Relaxed point defects in Tl2ThTe3 (P21/m)

Each is one defect in a periodic cell, named by the atoms that it adds and removes. Nearby atoms may have rearranged, and its site needn't be the most stable one. Unless it was free, the lattice is the bulk crystal's, which may come from another functional.

One Te vacancy (Te23Th8Tl16, charge +2), loosely relaxed in r2SCAN+rVV10:
47
Lattice="8.5312 -9.1176 -0.0532 -8.5312 -9.1176 0.0532 -7.9504 0 -11.4553" pbc="T T T"
Te -10.411 -3.404 -11.357
Te -10.384 -12.543 -11.349
Te -10.393 -7.971 -11.347
Te -1.697 -7.971 -11.311
Tl -7.449 -12.5 -9.587
Tl -7.455 -3.432 -9.595
Tl -7.308 -17.092 -9.512
Th -3.053 -10.273 -9.454
Th -11.566 -10.234 -9.459
Tl -7.473 -7.961 -9.529
Th -11.582 -5.702 -9.459
Th -3.051 -5.666 -9.451
Te -4.475 -12.553 -7.868
Te -0.493 -5.682 -7.852
Te -4.451 -3.385 -7.853
Te -4.386 -17.092 -7.846
Te -9.039 -10.252 -7.793
Te -0.503 -10.253 -7.842
Te -4.398 -7.974 -7.811
Te -9.051 -5.672 -7.797
Tl 2.387 -10.39 -5.952
Tl -6.129 -14.73 -5.891
Tl -1.817 -7.956 -5.797
Tl -1.773 -12.538 -5.746
Tl -6.25 -10.29 -5.686
Tl -10.242 -7.962 -5.696
Tl -6.257 -5.7 -5.691
Tl -1.733 -3.398 -5.741
Te 1.059 -12.443 -3.689
Te 4.958 -10.23 -3.654
Te -3.547 -14.868 -3.589
Te -7.447 -12.667 -3.63
Te -3.55 -10.288 -3.588
Te -7.448 -7.994 -3.621
Te -3.552 -5.675 -3.585
Th -4.915 -12.573 -1.957
Th 3.589 -12.523 -2.013
Th -4.915 -7.987 -1.959
Tl -0.46 -14.806 -1.948
Tl -0.449 -1.19 -1.948
Tl -0.712 -10.387 -1.81
Th 3.969 -7.992 -1.811
Tl -0.716 -5.576 -1.794
Te 2.435 -14.811 -0.121
Te -6.081 -10.277 -0.071
Te 2.457 -10.169 -0.145
Te 2.474 -5.799 -0.148

One Te vacancy (Te23Th8Tl16, charge -2, atomic moments summing to 0.9 μB), relaxed in r2SCAN+rVV10:
47
Lattice="8.5312 -9.1176 -0.0532 -8.5312 -9.1176 0.0532 -7.9504 0 -11.4553" pbc="T T T"
Te -10.384 -12.593 -11.382
Te -1.873 -7.982 -11.371
Te -10.347 -3.375 -11.35
Tl -8.24 -7.953 -10.223
Th -11.552 -10.057 -9.683
Tl -7.432 -17.087 -9.56
Tl -7.406 -12.52 -9.568
Th -11.537 -5.87 -9.629
Th -3.068 -10.278 -9.482
Th -3.066 -5.663 -9.487
Tl -7.391 -3.424 -9.53
Te -4.347 -3.283 -7.96
Te -4.365 -12.661 -7.934
Te -9.003 -10.167 -7.932
Te -4.447 -7.97 -7.913
Te -8.984 -5.778 -7.895
Te -4.428 -17.098 -7.847
Te -0.496 -10.261 -7.83
Te -0.494 -5.671 -7.841
Tl -1.734 -12.597 -5.822
Tl -10.263 -7.97 -5.785
Tl -1.803 -7.957 -5.79
Tl -1.726 -3.321 -5.846
Tl 2.301 -10.24 -5.692
Tl -6.22 -14.89 -5.641
Tl -6.181 -10.25 -5.643
Tl -6.167 -5.696 -5.598
Te -3.528 -14.86 -3.581
Te -7.481 -12.613 -3.576
Te 1.076 -12.485 -3.586
Te -3.471 -10.271 -3.582
Te 1.028 -8.004 -3.562
Te -3.54 -1.131 -3.589
Te -3.432 -5.72 -3.547
Te -7.125 -7.979 -3.447
Th 3.665 -12.57 -1.998
Th -4.894 -12.542 -1.97
Th 3.612 -7.999 -1.972
Tl -0.474 -1.105 -1.984
Tl -0.448 -14.87 -1.946
Tl -0.828 -10.067 -1.576
Th -4.554 -8.005 -1.578
Tl -0.741 -5.846 -1.625
Te 2.411 -14.773 -0.114
Te -6.158 -10.331 -0.084
Te 2.472 -10.287 -0.104
Te 2.47 -5.689 -0.111

One Te vacancy (Te23Th8Tl16, charge -1, atomic moments summing to 1.4 μB), relaxed in r2SCAN+rVV10:
47
Lattice="8.5312 -9.1176 -0.0532 -8.5312 -9.1176 0.0532 -7.9504 0 -11.4553" pbc="T T T"
Te -10.351 -12.568 -11.307
Tl -10.066 -7.98 -11.319
Te -1.814 -7.979 -11.343
Te -10.333 -3.397 -11.302
Tl -7.389 -17.074 -9.536
Tl -7.402 -12.476 -9.53
Tl -7.403 -3.451 -9.524
Th -11.51 -10.247 -9.425
Th -3.01 -10.239 -9.447
Th -11.476 -5.703 -9.414
Th -3.024 -5.71 -9.45
Te -4.388 -17.09 -7.865
Te -4.371 -3.39 -7.85
Te -4.358 -12.563 -7.849
Te -8.968 -10.184 -7.814
Te -0.436 -10.246 -7.817
Te -4.368 -7.98 -7.825
Te -8.949 -5.735 -7.78
Te -0.453 -5.675 -7.822
Tl -1.664 -12.582 -5.772
Tl -1.711 -7.952 -5.753
Tl -1.663 -3.33 -5.788
Tl -6.182 -10.284 -5.699
Tl 2.38 -10.253 -5.691
Tl -10.233 -7.969 -5.741
Tl -6.153 -5.69 -5.698
Tl -6.141 -14.858 -5.643
Te 1.122 -12.521 -3.593
Te -3.477 -10.286 -3.564
Te -7.377 -7.981 -3.593
Te 1.133 -7.992 -3.602
Te -3.47 -14.847 -3.526
Te -7.413 -12.593 -3.548
Te -3.457 -5.687 -3.544
Te -3.472 -1.137 -3.531
Th 3.682 -12.533 -1.957
Tl -0.445 -14.826 -1.85
Th -4.852 -12.56 -1.912
Th -4.826 -7.995 -1.946
Th 3.667 -7.997 -1.935
Tl -0.446 -1.158 -1.869
Tl -0.514 -10.204 -1.771
Tl -0.517 -5.779 -1.77
Te 2.539 -14.837 -0.088
Te 2.5 -10.259 -0.055
Te 2.484 -5.715 -0.067
Te -6.018 -10.247 -0.041

One Te vacancy (Te23Th8Tl16, charge -3, atomic moments summing to 1.5 μB), loosely relaxed in r2SCAN+rVV10:
47
Lattice="8.5312 -9.1176 -0.0532 -8.5312 -9.1176 0.0532 -7.9504 0 -11.4553" pbc="T T T"
Te -10.379 -12.555 -11.369
Te -1.864 -7.994 -11.369
Te -10.339 -3.441 -11.351
Tl -8.335 -7.851 -10.227
Th -11.549 -9.93 -9.699
Th -11.545 -6.044 -9.713
Tl -7.365 -12.482 -9.569
Tl -7.406 -17.091 -9.547
Th -3.073 -10.333 -9.497
Th -3.06 -5.657 -9.489
Tl -7.387 -3.488 -9.495
Te -4.352 -12.699 -7.973
Te -8.947 -10.122 -7.975
Te -4.315 -3.273 -7.97
Te -4.435 -7.988 -7.93
Te -4.449 -17.1 -7.78
Te -0.488 -10.274 -7.848
Te -9.037 -5.753 -7.845
Te -0.487 -5.655 -7.841
Tl -1.708 -3.277 -5.893
Tl -1.761 -12.591 -5.837
Tl -1.777 -7.968 -5.801
Tl -6.183 -10.253 -5.684
Tl 2.334 -10.307 -5.71
Tl -10.147 -7.982 -5.749
Tl -6.203 -14.88 -5.64
Tl -6.151 -5.712 -5.631
Te -3.552 -14.848 -3.573
Te 1.102 -12.515 -3.599
Te -3.481 -10.266 -3.559
Te 1.063 -8.051 -3.597
Te -3.536 -1.149 -3.582
Te -7.503 -12.627 -3.532
Te -7.154 -8.002 -3.506
Te -3.418 -5.728 -3.521
Tl -0.442 -14.896 -2.003
Th 3.667 -12.588 -1.986
Th 3.624 -8.017 -1.969
Tl -0.477 -1.076 -1.962
Th -4.878 -12.518 -1.934
Tl -0.592 -5.833 -1.739
Th -4.592 -7.988 -1.539
Tl -1.12 -9.857 -1.345
Te 2.335 -14.779 -0.108
Te -6.189 -10.328 -0.051
Te 2.468 -10.29 -0.116
Te 2.487 -5.7 -0.117

One Th vacancy (Te24Th7Tl16, charge -4), relaxed in r2SCAN+rVV10:
47
Lattice="8.5312 -9.1176 -0.0532 -8.5312 -9.1176 0.0532 -7.9504 0 -11.4553" pbc="T T T"
Te -1.917 -7.978 -11.411
Te -10.354 -12.511 -11.337
Te -10.404 -7.972 -11.34
Te -10.344 -3.444 -11.332
Tl -7.337 -7.966 -9.688
Tl -7.653 -17.09 -9.618
Tl -7.349 -12.529 -9.562
Th -3.081 -10.215 -9.59
Th -3.077 -5.725 -9.592
Tl -7.352 -3.392 -9.565
Th -11.557 -10.258 -9.445
Th -11.564 -5.679 -9.439
Te -4.391 -12.536 -7.857
Te -0.56 -10.235 -7.868
Te -12.944 -7.977 -7.853
Te -4.514 -7.97 -7.939
Te -0.552 -5.714 -7.881
Te -4.387 -3.403 -7.868
Te -9.022 -10.227 -7.781
Te -9.025 -5.7 -7.786
Tl -6.164 -10.269 -5.68
Tl 2.307 -10.215 -5.659
Tl -1.714 -7.952 -5.685
Tl -6.152 -5.714 -5.671
Tl -1.786 -3.426 -5.67
Tl -6.168 -14.899 -5.588
Tl -1.815 -12.524 -5.648
Tl -10.405 -7.95 -5.604
Te 0.909 -7.992 -3.832
Te -3.434 -14.656 -3.654
Te 1.102 -12.58 -3.662
Te -3.427 -1.328 -3.687
Te -7.435 -12.524 -3.617
Te -7.454 -7.99 -3.609
Te -3.538 -10.224 -3.547
Te -3.527 -5.732 -3.538
Th -4.871 -12.623 -1.953
Th 3.667 -12.451 -2.001
Tl -0.369 -10.171 -1.963
Tl -0.372 -5.815 -1.96
Tl -0.657 -14.831 -1.893
Th -4.918 -7.981 -1.926
Tl -0.672 -1.148 -1.899
Te 2.473 -14.818 -0.105
Te 2.412 -10.374 -0.071
Te -6.058 -10.251 -0.053
Te 2.412 -5.567 -0.062

One Tl vacancy (Te24Th8Tl15, charge -1), relaxed in r2SCAN+rVV10:
47
Lattice="8.5312 -9.1176 -0.0532 -8.5312 -9.1176 0.0532 -7.9504 0 -11.4553" pbc="T T T"
Te -1.844 -7.972 -11.393
Te -10.391 -12.529 -11.343
Te -10.387 -7.973 -11.341
Te -10.392 -3.426 -11.342
Tl -7.443 -7.957 -9.569
Tl -7.458 -12.578 -9.548
Th -3.013 -10.233 -9.507
Th -3.014 -5.694 -9.505
Tl -7.458 -3.342 -9.549
Th -11.589 -10.238 -9.448
Th -11.599 -5.696 -9.447
Te -4.421 -17.09 -7.895
Te -4.428 -12.514 -7.89
Te -0.505 -10.204 -7.85
Te -4.437 -7.963 -7.893
Te -4.434 -3.415 -7.892
Te -9.026 -10.24 -7.805
Te -9.036 -5.675 -7.807
Te -0.511 -5.714 -7.845
Tl -1.749 -12.474 -5.81
Tl 2.319 -10.255 -5.795
Tl -1.753 -7.962 -5.797
Tl -1.751 -3.434 -5.808
Tl -6.211 -14.863 -5.746
Tl -6.181 -10.274 -5.7
Tl -10.313 -7.953 -5.749
Tl -6.186 -5.715 -5.697
Te 1.091 -12.554 -3.672
Te 1.083 -7.995 -3.667
Te -3.525 -14.826 -3.572
Te -7.437 -12.559 -3.632
Te -3.521 -10.257 -3.57
Te -7.437 -7.994 -3.619
Te -3.525 -5.713 -3.571
Te -3.534 -1.144 -3.579
Th 3.627 -12.551 -1.998
Th -4.908 -12.539 -1.952
Th 3.643 -7.989 -1.99
Tl -0.508 -14.849 -1.876
Tl -0.496 -10.279 -1.903
Th -4.911 -7.987 -1.932
Tl -0.496 -5.711 -1.907
Tl -0.506 -1.144 -1.886
Te 2.429 -14.829 -0.109
Te -6.086 -10.253 -0.058
Te 2.443 -10.264 -0.11
Te 2.446 -5.689 -0.113

One interstitial Te atom (Te25Th8Tl16, charge -2), loosely relaxed in r2SCAN+rVV10:
49
Lattice="8.5312 -9.1176 -0.0532 -8.5312 -9.1176 0.0532 -7.9504 0 -11.4553" pbc="T T T"
Te -10.152 -12.529 -11.366
Te -10.42 -8.006 -11.357
Te -1.845 -7.984 -11.403
Te -10.416 -3.405 -11.338
Te -5.295 -3.437 -10.216
Tl -7.467 -17.101 -9.565
Th -3.145 -10.176 -9.552
Tl -7.489 -7.958 -9.594
Tl -7.41 -12.517 -9.532
Th -11.727 -10.372 -9.451
Th -11.643 -5.753 -9.507
Th -3.161 -5.583 -9.51
Tl -8.137 -3.339 -9.09
Te -4.494 -17.107 -7.873
Te -4.394 -12.538 -7.935
Te -9.033 -10.217 -7.87
Te -4.523 -7.93 -7.872
Te -0.46 -5.71 -7.926
Te -0.766 -9.992 -7.663
Te -9.211 -5.881 -7.67
Te -3.823 -3.442 -7.26
Tl 2.328 -10.391 -5.9
Tl -6.112 -5.589 -5.796
Tl -6.165 -14.746 -5.697
Tl -1.838 -12.53 -5.726
Tl -6.182 -10.354 -5.696
Tl -10.354 -8.136 -5.677
Tl -1.88 -7.733 -5.731
Tl -1.221 -3.4 -5.657
Te 1.204 -8.029 -3.855
Te -7.369 -7.961 -3.797
Te 1.044 -12.547 -3.686
Te -3.465 -1.371 -3.729
Te -3.472 -14.714 -3.598
Te -3.497 -10.367 -3.607
Te -3.386 -5.498 -3.615
Te -7.325 -12.556 -3.395
Th 3.842 -8.084 -2.275
Th -4.738 -7.904 -2.208
Th 3.585 -12.538 -2.011
Tl -0.494 -10.195 -1.973
Tl -0.494 -14.881 -1.946
Tl -0.357 -5.824 -1.884
Tl -0.394 -1.063 -1.901
Th -4.88 -12.553 -1.645
Te -6.058 -9.743 -0.279
Te 2.549 -6.237 -0.339
Te 2.444 -14.831 -0.201
Te 2.449 -10.241 -0.216

One interstitial Te atom (Te25Th8Tl16, charge -1, atomic moments summing to 0.6 μB), relaxed in r2SCAN+rVV10:
49
Lattice="8.5312 -9.1176 -0.0532 -8.5312 -9.1176 0.0532 -7.9504 0 -11.4553" pbc="T T T"
Te -10.137 -12.529 -11.369
Te -10.423 -7.978 -11.368
Te -1.849 -8.011 -11.421
Te -10.546 -3.401 -11.423
Te -5.182 -3.456 -9.833
Tl -7.439 -17.161 -9.57
Tl -7.374 -12.514 -9.555
Th -3.173 -10.193 -9.565
Tl -7.477 -7.898 -9.589
Th -11.673 -5.73 -9.523
Th -3.028 -5.644 -9.506
Th -11.596 -10.321 -9.441
Tl -8.209 -3.316 -9.355
Te -4.468 -17.114 -7.896
Te -4.425 -12.536 -7.937
Te -4.497 -7.918 -7.892
Te -0.379 -5.745 -7.895
Te -8.953 -10.194 -7.828
Te -0.761 -10.067 -7.708
Te -9.208 -5.78 -7.721
Te -3.659 -3.428 -7.236
Tl 2.301 -10.382 -5.901
Tl -6.14 -5.594 -5.804
Tl -6.096 -14.767 -5.687
Tl -1.879 -12.521 -5.716
Tl -6.111 -10.34 -5.684
Tl -10.338 -8.064 -5.688
Tl -1.87 -7.8 -5.731
Tl -1.069 -3.434 -5.668
Te 1.177 -8.023 -3.863
Te -7.377 -7.96 -3.811
Te -3.514 -1.331 -3.756
Te 0.976 -12.546 -3.727
Te -3.427 -5.539 -3.632
Te -3.511 -14.693 -3.532
Te -3.527 -10.38 -3.534
Te -7.316 -12.556 -3.404
Th 3.783 -8.071 -2.238
Th -4.798 -7.918 -2.163
Th 3.516 -12.54 -2.075
Tl -0.52 -14.897 -1.966
Tl -0.522 -10.185 -1.983
Tl -0.42 -5.825 -1.912
Tl -0.45 -1.074 -1.944
Th -4.905 -12.553 -1.554
Te 2.518 -6.13 -0.299
Te 2.401 -14.846 -0.217
Te 2.41 -10.228 -0.233
Te -6.083 -9.861 -0.236

One interstitial Th atom (Te24Th9Tl16, charge +4), loosely relaxed in r2SCAN+rVV10:
49
Lattice="8.5312 -9.1176 -0.0532 -8.5312 -9.1176 0.0532 -7.9504 0 -11.4553" pbc="T T T"
Te -1.853 -7.989 -11.363
Te -10.406 -3.422 -11.36
Te -10.433 -12.538 -11.303
Te -10.394 -7.944 -11.322
Tl -7.358 -3.413 -10.161
Tl -7.358 -16.958 -9.607
Tl -7.515 -12.527 -9.554
Th -3.136 -10.251 -9.557
Tl -7.373 -8.085 -9.596
Th -11.551 -10.198 -9.458
Th -11.685 -5.688 -9.504
Th -3.033 -5.731 -9.502
Te -4.468 -12.529 -7.893
Te -0.473 -10.214 -7.93
Te -9.045 -5.721 -7.853
Te -4.488 -3.394 -7.855
Te -4.425 -17.06 -7.844
Te -9.058 -10.239 -7.769
Te -4.412 -8.009 -7.839
Te -0.529 -5.704 -7.829
Th -7.396 -3.42 -6.718
Tl -6.26 -14.765 -5.729
Tl -6.258 -10.331 -5.728
Tl -1.717 -7.944 -5.702
Tl -1.665 -3.417 -5.691
Tl -2.201 -12.52 -5.614
Tl -10.266 -7.998 -5.645
Tl 2.563 -9.823 -5.518
Tl -5.992 -6.162 -5.479
Te 1.088 -12.556 -3.706
Te -3.526 -14.817 -3.612
Te -7.472 -12.545 -3.573
Te -3.523 -10.272 -3.603
Te -7.451 -8.024 -3.58
Te 1.094 -7.951 -3.626
Te -3.482 -5.741 -3.596
Te -3.463 -1.11 -3.587
Th -4.905 -12.546 -1.952
Th 3.709 -12.544 -2.027
Th 3.664 -7.974 -1.99
Tl -0.622 -14.873 -1.858
Tl -0.61 -10.225 -1.855
Th -4.878 -8.002 -1.949
Tl -0.496 -5.696 -1.884
Tl -0.501 -1.166 -1.884
Te 2.435 -14.774 -0.185
Te 2.446 -10.302 -0.174
Te -6.08 -10.238 -0.055
Te 2.441 -5.724 -0.108

One interstitial Th atom (Te24Th9Tl16, charge +3, atomic moments summing to 0.5 μB), loosely relaxed in r2SCAN+rVV10:
49
Lattice="8.5312 -9.1176 -0.0532 -8.5312 -9.1176 0.0532 -7.9504 0 -11.4553" pbc="T T T"
Te -1.839 -7.979 -11.365
Te -10.465 -3.427 -11.375
Te -10.43 -12.543 -11.307
Te -10.361 -7.935 -11.334
Tl -7.362 -3.382 -10.276
Tl -7.373 -16.974 -9.573
Th -3.149 -10.257 -9.579
Tl -7.382 -8.062 -9.566
Tl -7.52 -12.533 -9.544
Th -11.517 -10.191 -9.458
Th -11.704 -5.682 -9.529
Th -3.04 -5.727 -9.487
Te -4.485 -12.53 -7.909
Te -0.526 -10.206 -7.915
Te -4.408 -17.057 -7.844
Te -4.402 -8.026 -7.834
Te -9.108 -5.726 -7.839
Te -0.533 -5.707 -7.803
Te -4.352 -3.372 -7.792
Te -9.036 -10.238 -7.736
Th -7.328 -3.429 -6.885
Tl -6.245 -14.763 -5.719
Tl -6.233 -10.335 -5.716
Tl -1.729 -7.952 -5.681
Tl -1.655 -3.411 -5.656
Tl -2.192 -12.53 -5.636
Tl -10.281 -7.993 -5.628
Tl 2.568 -9.829 -5.537
Tl -6.007 -6.172 -5.51
Te 1.107 -12.556 -3.808
Te -3.561 -14.786 -3.579
Te -7.462 -12.539 -3.579
Te -3.544 -10.308 -3.574
Te -7.449 -8.043 -3.583
Te 1.089 -7.953 -3.628
Te -3.497 -5.727 -3.599
Te -3.463 -1.119 -3.565
Th 3.663 -12.547 -2.033
Th 3.664 -7.973 -1.983
Tl -0.609 -14.858 -1.909
Th -4.959 -12.546 -1.879
Tl -0.606 -10.251 -1.898
Th -4.865 -8.002 -1.95
Tl -0.493 -5.658 -1.857
Tl -0.467 -1.206 -1.816
Te 2.399 -14.794 -0.197
Te 2.415 -10.296 -0.18
Te 2.449 -5.782 -0.067
Te -6.04 -10.163 -0.012

One interstitial Tl atom (Te24Th8Tl17, charge +3), relaxed in r2SCAN+rVV10:
49
Lattice="8.5312 -9.1176 -0.0532 -8.5312 -9.1176 0.0532 -7.9504 0 -11.4553" pbc="T T T"
Te -1.86 -7.985 -11.384
Te -10.415 -3.418 -11.402
Te -10.399 -12.534 -11.34
Te -10.334 -7.955 -11.343
Tl -7.43 -3.39 -9.981
Tl -7.514 -12.552 -9.596
Th -3.097 -10.286 -9.557
Tl -7.413 -17.028 -9.538
Th -11.562 -10.22 -9.474
Tl -7.409 -8.061 -9.518
Th -11.612 -5.677 -9.506
Th -3.047 -5.706 -9.516
Te -4.524 -12.55 -7.955
Te -4.385 -17.046 -7.883
Te -4.399 -8.022 -7.892
Te -4.422 -3.387 -7.886
Te -9.05 -10.278 -7.757
Te -0.549 -10.223 -7.849
Te -9.017 -5.71 -7.805
Te -0.538 -5.678 -7.809
Tl -7.366 -3.395 -6.648
Tl -6.239 -14.816 -5.75
Tl -2.162 -12.511 -5.686
Tl -6.254 -10.314 -5.73
Tl -1.732 -7.955 -5.696
Tl -1.7 -3.405 -5.683
Tl 2.562 -9.84 -5.639
Tl -10.245 -7.948 -5.649
Tl -5.934 -6.11 -5.614
Te 0.985 -12.568 -3.668
Te -3.53 -14.844 -3.56
Te -7.441 -12.567 -3.613
Te -3.533 -10.259 -3.578
Te -7.445 -8.038 -3.574
Te 1.047 -7.922 -3.606
Te -3.457 -5.703 -3.547
Te -3.479 -1.122 -3.546
Th 3.628 -12.543 -2.033
Th 3.632 -7.981 -1.968
Tl -0.542 -14.867 -1.914
Th -4.883 -12.546 -1.94
Tl -0.551 -10.232 -1.909
Th -4.882 -7.986 -1.93
Tl -0.499 -5.662 -1.903
Tl -0.491 -1.175 -1.911
Te 2.425 -14.81 -0.143
Te 2.405 -10.294 -0.143
Te -6.073 -10.239 -0.062
Te 2.413 -5.711 -0.098

Te in place of one Th atom (Te25Th7Tl16, charge -2), relaxed in r2SCAN+rVV10:
48
Lattice="8.5312 -9.1176 -0.0532 -8.5312 -9.1176 0.0532 -7.9504 0 -11.4553" pbc="T T T"
Te -1.915 -7.98 -11.382
Te -10.37 -12.51 -11.3
Te -10.391 -7.972 -11.289
Te -10.375 -3.442 -11.298
Tl -7.635 -17.109 -9.599
Tl -7.313 -12.501 -9.558
Th -3.09 -10.211 -9.571
Tl -7.346 -7.964 -9.624
Th -3.079 -5.735 -9.571
Tl -7.331 -3.435 -9.577
Th -11.56 -10.258 -9.406
Th -11.567 -5.685 -9.399
Te -4.425 -17.1 -7.866
Te -0.521 -5.706 -7.87
Te -4.378 -12.514 -7.821
Te -0.546 -10.248 -7.839
Te -4.454 -7.97 -7.84
Te -4.401 -3.428 -7.846
Te -9.015 -10.244 -7.742
Te -9.018 -5.689 -7.749
Tl -6.179 -14.769 -5.78
Tl 2.305 -10.31 -5.835
Tl -1.756 -7.927 -5.811
Tl -1.705 -3.489 -5.769
Tl -1.717 -12.468 -5.733
Tl -10.334 -7.955 -5.692
Tl -6.179 -10.266 -5.621
Tl -6.168 -5.714 -5.618
Te 0.895 -7.98 -3.782
Te -3.371 -14.503 -3.675
Te -3.365 -1.493 -3.723
Te -7.462 -12.553 -3.577
Te 1.072 -12.535 -3.633
Te -7.457 -7.989 -3.559
Te -3.536 -10.247 -3.513
Te -3.525 -5.72 -3.496
Te 3.712 -7.989 -3.364
Th -4.934 -12.561 -1.863
Th 3.6 -12.514 -1.922
Th -4.902 -7.988 -1.904
Tl -0.559 -14.836 -1.816
Tl -0.442 -10.262 -1.83
Tl -0.439 -5.711 -1.812
Tl -0.591 -1.143 -1.832
Te 2.409 -10.346 -0.063
Te 2.424 -5.613 -0.054
Te 2.446 -14.845 -0.047
Te -6.084 -10.227 0.009

Te in place of one Th atom (Te25Th7Tl16, charge -4), relaxed in r2SCAN+rVV10:
48
Lattice="8.5312 -9.1176 -0.0532 -8.5312 -9.1176 0.0532 -7.9504 0 -11.4553" pbc="T T T"
Te -5.728 -10.411 -11.376
Te -10.332 -12.502 -11.282
Te -10.363 -7.902 -11.291
Te -10.435 -3.37 -11.269
Tl -7.765 -17.172 -9.884
Tl -7.347 -7.87 -9.664
Th -3.234 -10.187 -9.558
Th -3.109 -5.724 -9.615
Tl -7.328 -12.587 -9.49
Tl -7.395 -3.346 -9.538
Th -11.492 -10.219 -9.381
Th -11.602 -5.638 -9.4
Te -0.495 -5.892 -8.021
Te -4.455 -17.079 -7.894
Te -0.667 -10.152 -7.924
Te -4.55 -7.897 -7.874
Te -4.429 -12.521 -7.771
Te -4.34 -3.406 -7.827
Te -8.953 -10.213 -7.731
Te -9.056 -5.65 -7.741
Tl -1.546 -3.662 -5.951
Tl 2.077 -10.3 -5.925
Tl -1.804 -7.898 -5.725
Tl -1.784 -12.436 -5.628
Tl -6.176 -10.205 -5.615
Tl -6.215 -5.719 -5.602
Tl -6.102 -14.883 -5.477
Tl -10.451 -7.934 -5.543
Te 0.788 -7.99 -3.769
Te 1.04 -12.566 -3.65
Te -3.354 -14.553 -3.634
Te -7.385 -12.458 -3.56
Te -2.505 -1.7 -3.639
Te -3.527 -10.149 -3.536
Te -7.462 -7.986 -3.494
Te -3.579 -5.619 -3.546
Te 3.65 -9.2 -3.394
Th 3.677 -12.147 -2.103
Th -4.82 -12.563 -1.928
Tl -0.487 -10.222 -1.905
Th -4.87 -7.875 -1.893
Tl -0.452 -5.668 -1.941
Tl -0.591 -14.812 -1.818
Tl -0.442 -1.001 -1.408
Te 2.529 -14.675 -0.147
Te 2.363 -5.484 -0.055
Te -5.878 -10.215 -0.009
Te 5.805 -7.999 -0.036

Te in place of one Th atom (Te25Th7Tl16, charge -1, atomic moments summing to 0.6 μB), relaxed in r2SCAN+rVV10:
48
Lattice="8.5312 -9.1176 -0.0532 -8.5312 -9.1176 0.0532 -7.9504 0 -11.4553" pbc="T T T"
Te -1.907 -7.98 -11.385
Te -10.372 -12.51 -11.323
Te -10.377 -7.971 -11.308
Te -10.384 -3.444 -11.325
Tl -7.607 -17.111 -9.563
Tl -7.332 -12.489 -9.584
Th -3.074 -10.219 -9.56
Tl -7.355 -7.962 -9.59
Th -3.059 -5.727 -9.556
Tl -7.344 -3.447 -9.613
Th -11.568 -10.238 -9.423
Th -11.57 -5.701 -9.412
Te -4.425 -3.417 -7.879
Te -4.428 -17.097 -7.84
Te -4.384 -12.517 -7.841
Te -9.017 -10.251 -7.77
Te -0.545 -10.288 -7.806
Te -4.405 -7.971 -7.817
Te -9.019 -5.677 -7.764
Te -0.517 -5.674 -7.837
Tl 2.306 -10.386 -5.873
Tl -6.189 -14.729 -5.81
Tl -1.751 -7.934 -5.815
Tl -1.737 -3.42 -5.766
Tl -1.763 -12.524 -5.729
Tl -10.265 -7.96 -5.72
Tl -6.172 -10.264 -5.643
Tl -6.169 -5.711 -5.64
Te 1.06 -8.013 -3.835
Te -3.44 -14.633 -3.707
Te -3.49 -1.306 -3.71
Te -7.461 -12.558 -3.595
Te 1.056 -12.544 -3.638
Te -7.438 -7.986 -3.582
Te -3.526 -10.259 -3.531
Te -3.522 -5.689 -3.512
Te 3.65 -7.979 -2.792
Th -4.931 -12.57 -1.888
Th 3.578 -12.52 -1.929
Tl -0.452 -10.255 -1.854
Th -4.89 -7.985 -1.921
Tl -0.439 -5.73 -1.855
Tl -0.564 -1.127 -1.863
Tl -0.55 -14.852 -1.839
Te 2.437 -14.848 -0.062
Te 2.428 -10.324 -0.065
Te 2.436 -5.628 -0.065
Te -6.088 -10.233 -0.025

Te in place of one Th atom (Te25Th7Tl16, charge -3, atomic moments summing to 0.6 μB), relaxed in r2SCAN+rVV10:
48
Lattice="8.5312 -9.1176 -0.0532 -8.5312 -9.1176 0.0532 -7.9504 0 -11.4553" pbc="T T T"
Te -1.98 -8.011 -11.425
Te -10.341 -12.493 -11.3
Te -5.687 -10.405 -11.277
Te -10.367 -7.922 -11.304
Te -10.411 -3.37 -11.325
Tl -7.62 -17.133 -9.748
Tl -7.367 -7.878 -9.61
Th -3.088 -5.732 -9.622
Tl -7.336 -3.378 -9.596
Tl -7.354 -12.564 -9.456
Th -3.111 -10.197 -9.528
Th -11.527 -10.22 -9.404
Th -11.583 -5.635 -9.433
Te -4.423 -17.064 -7.883
Te -0.54 -10.193 -7.855
Te -4.496 -7.917 -7.868
Te -0.525 -5.84 -7.943
Te -4.355 -3.414 -7.86
Te -4.39 -12.519 -7.797
Te -9.044 -5.617 -7.77
Te -8.995 -10.209 -7.731
Tl 2.197 -10.283 -5.863
Tl -1.585 -3.619 -5.914
Tl -1.846 -7.958 -5.757
Tl -6.085 -14.822 -5.568
Tl -1.821 -12.463 -5.614
Tl -6.168 -10.218 -5.645
Tl -10.352 -7.845 -5.624
Tl -6.183 -5.695 -5.636
Te 0.802 -7.999 -3.837
Te -2.89 -1.556 -3.823
Te 1.033 -12.556 -3.671
Te -3.4 -14.6 -3.641
Te -7.411 -12.49 -3.595
Te -7.443 -7.969 -3.555
Te -3.527 -10.171 -3.525
Te -3.572 -5.608 -3.523
Te 3.473 -9.079 -2.894
Th 3.604 -12.218 -2.043
Th -4.843 -12.586 -1.937
Tl -0.498 -10.233 -1.881
Th -4.883 -7.888 -1.904
Tl -0.434 -5.688 -1.929
Tl -0.622 -14.831 -1.848
Tl -0.457 -1.097 -1.699
Te 2.494 -14.699 -0.138
Te 2.399 -5.561 -0.086
Te -5.969 -10.217 -0.03
